Relaxed point defects in Ni7Si3 (C2/m)

Each is one defect in a periodic cell, named by the atoms that it adds and removes. Nearby atoms may have rearranged, and its site needn't be the most stable one. Unless it was free, the lattice is the bulk crystal's, which may come from another functional.

One Ni vacancy (Ni62Si27), relaxed in r2SCAN:
89
Lattice="-7.3065 -5.4589 4.7233 7.3065 -5.4589 -4.7233 -3.5087 21.8358 14.2155" pbc="T T T"
Ni 2.958 -7.279 -1.693
Ni 2.958 -3.639 -1.693
Si 3.991 -1.823 -0.762
Ni 1.643 -5.459 -0.596
Ni 1.668 -1.798 -0.553
Ni 0.006 -7.286 0.005
Ni 0.006 -3.632 0.005
Ni 0.037 0 0.032
Ni 4.469 0 0.609
Si 2.157 -3.648 0.771
Si 2.145 0 0.977
Ni 0.63 -5.459 1.659
Ni 0.649 -1.784 1.703
Ni 0.649 1.784 1.703
Ni 3.212 1.859 1.69
Si -0.628 0 2.342
Si -0.56 -3.641 2.384
Si -0.56 3.641 2.384
Ni -4.341 -5.459 3.025
Ni -1.791 -5.459 3.084
Ni -1.768 -1.839 3.078
Ni -1.768 1.839 3.078
Ni 1.803 3.627 3.061
Si -3.315 -3.636 3.962
Si -3.308 0 3.953
Si 2.817 5.459 3.995
Ni 0.472 5.459 4.143
Ni -5.638 -3.661 4.17
Ni 0.485 1.822 4.167
Ni -1.129 0 4.705
Ni -1.182 3.655 4.758
Ni -1.182 7.263 4.758
Ni -2.794 -1.788 5.313
Ni -2.794 1.788 5.313
Ni 3.317 7.314 5.315
Si -5.15 -1.811 5.494
Si 0.988 3.643 5.509
Si 0.988 7.275 5.509
Ni -4.123 0 6.443
Ni -0.555 1.831 6.402
Ni -4.094 3.6 6.414
Ni -0.539 5.459 6.389
Ni -0.555 9.087 6.402
Ni 2.005 9.099 6.451
Si -1.746 0 7.092
Si -1.754 3.658 7.12
Si -1.754 7.26 7.12
Ni -5.503 1.832 7.785
Ni -2.94 1.809 7.809
Ni -3.068 5.459 7.813
Ni 0.63 7.273 7.789
Ni -2.94 9.109 7.809
Ni 0.612 10.918 7.785
Si -4.552 3.743 8.65
Si -4.552 7.175 8.65
Si 1.647 12.738 8.727
Ni -6.821 3.637 8.89
Ni -0.696 9.095 8.896
Ni -0.696 12.741 8.896
Ni -2.359 3.652 9.451
Ni -2.359 7.266 9.451
Ni -2.344 10.918 9.495
Ni -3.99 9.063 10.038
Ni -3.975 5.459 10.094
Ni 2.169 14.564 10.083
Si -6.31 5.459 10.227
Si -0.196 14.561 10.238
Si -0.184 10.918 10.251
Ni -1.735 9.086 11.142
Ni -1.735 12.75 11.142
Ni -1.708 16.377 11.126
Ni -5.301 7.278 11.174
Ni -5.266 10.918 11.16
Ni 0.838 16.377 11.174
Si -2.929 7.267 11.836
Si -2.929 14.569 11.836
Si -2.893 10.918 11.885
Ni -6.677 9.104 12.512
Ni -4.103 9.098 12.555
Ni -4.103 12.738 12.555
Ni -4.132 16.377 12.566
Si -5.636 10.918 13.443
Si -5.659 14.557 13.45
Ni -8.017 10.918 13.585
Ni -5.137 12.73 14.807
Ni -5.141 16.377 14.812
Si -7.503 12.734 14.961
Ni -6.461 14.551 15.896
Ni -6.461 18.202 15.896

One Si vacancy (Ni63Si26), relaxed in r2SCAN:
89
Lattice="-7.3065 -5.4589 4.7233 7.3065 -5.4589 -4.7233 -3.5087 21.8358 14.2155" pbc="T T T"
Ni 2.962 -7.283 -1.69
Ni 2.962 -3.634 -1.69
Si 3.924 -1.791 -0.693
Ni 1.651 -5.459 -0.584
Ni 1.614 -1.803 -0.588
Ni 0.048 0 0.075
Ni 4.504 0 0.622
Si 2.16 -3.607 0.762
Ni 0.617 -5.459 1.66
Ni 0.624 -1.858 1.651
Ni 3.158 1.771 1.665
Ni 0.624 1.858 1.651
Si -0.598 -7.28 2.363
Si -0.598 -3.638 2.363
Si -0.54 0 2.371
Ni 1.766 0 2.935
Ni -4.35 -5.459 3.029
Ni 1.788 3.636 3.043
Ni -1.797 -5.459 3.094
Ni -1.793 -1.804 3.083
Ni -1.793 1.804 3.083
Si -3.383 -3.668 4.03
Si -3.317 0 3.96
Si 2.809 5.459 3.985
Ni -5.693 -3.656 4.135
Ni 0.473 1.817 4.141
Ni 0.473 5.459 4.147
Ni -1.175 -3.635 4.721
Ni -1.175 3.635 4.721
Ni -1.167 0 4.752
Ni -2.809 -1.819 5.329
Ni -2.809 1.819 5.329
Ni 3.314 7.306 5.325
Si -5.146 -1.852 5.485
Si 0.979 3.64 5.51
Si 0.979 7.278 5.51
Ni -4.138 0 6.42
Ni -0.552 1.829 6.395
Ni -4.148 3.688 6.389
Ni -0.555 5.459 6.39
Ni -0.552 9.088 6.395
Ni 2.01 9.104 6.444
Si -1.775 3.648 7.089
Si -1.775 7.27 7.089
Si -1.753 10.918 7.125
Ni -5.519 1.823 7.766
Ni -2.968 1.823 7.805
Ni -2.977 5.459 7.822
Ni 0.623 7.271 7.791
Ni -2.968 9.095 7.805
Ni 0.616 10.918 7.763
Si -4.498 3.677 8.66
Si -4.498 7.241 8.66
Si 1.634 12.734 8.722
Ni -6.834 3.642 8.864
Ni -0.707 9.11 8.883
Ni -0.707 12.726 8.883
Ni -2.336 3.64 9.469
Ni -2.336 7.278 9.469
Ni -2.364 10.918 9.498
Ni -3.992 9.071 10.048
Ni -3.961 5.459 10.076
Ni 2.157 14.537 10.086
Si -6.297 5.459 10.188
Si -0.183 14.547 10.247
Si -0.196 10.918 10.262
Ni -1.728 9.098 11.132
Ni -1.728 12.738 11.132
Ni -1.705 16.377 11.136
Ni -5.297 7.273 11.167
Ni -5.276 10.918 11.162
Ni 0.856 16.377 11.166
Si -2.915 14.557 11.851
Si -2.915 18.197 11.851
Si -2.865 10.918 11.969
Ni -6.683 9.106 12.514
Ni -4.127 9.102 12.558
Ni -4.127 12.734 12.558
Ni -4.131 16.377 12.558
Si -5.673 14.561 13.446
Si -5.593 10.918 13.456
Ni -7.986 10.918 13.614
Ni -3.512 14.57 14.207
Ni -3.512 18.184 14.207
Ni -5.15 12.758 14.81
Ni -5.161 16.377 14.815
Si -7.489 12.748 14.971
Ni -6.471 14.559 15.945
Ni -6.471 18.195 15.945
